Relaxed structures: ScZnInC2

In ScZnInC2, every Zn atom was replaced by Cd, Sn or Hg. Each began in the structure of ScZnInC2, and the atoms and the lattice relaxed within its symmetry.

ScCdInC2 (P-4m2), held on the lattice of ScZnInC2, relaxed in PBE (GPAW):
{"group": "P-4m2", "cell": {"a": 3.815, "c": 5.363}, "sites": [["C", "2g", 0, 0.5, 0.2691], ["Cd", "1d", 0, 0, 0.5], ["In", "1a", 0, 0, 0], ["Sc", "1c", 0.5, 0.5, 0.5]]}
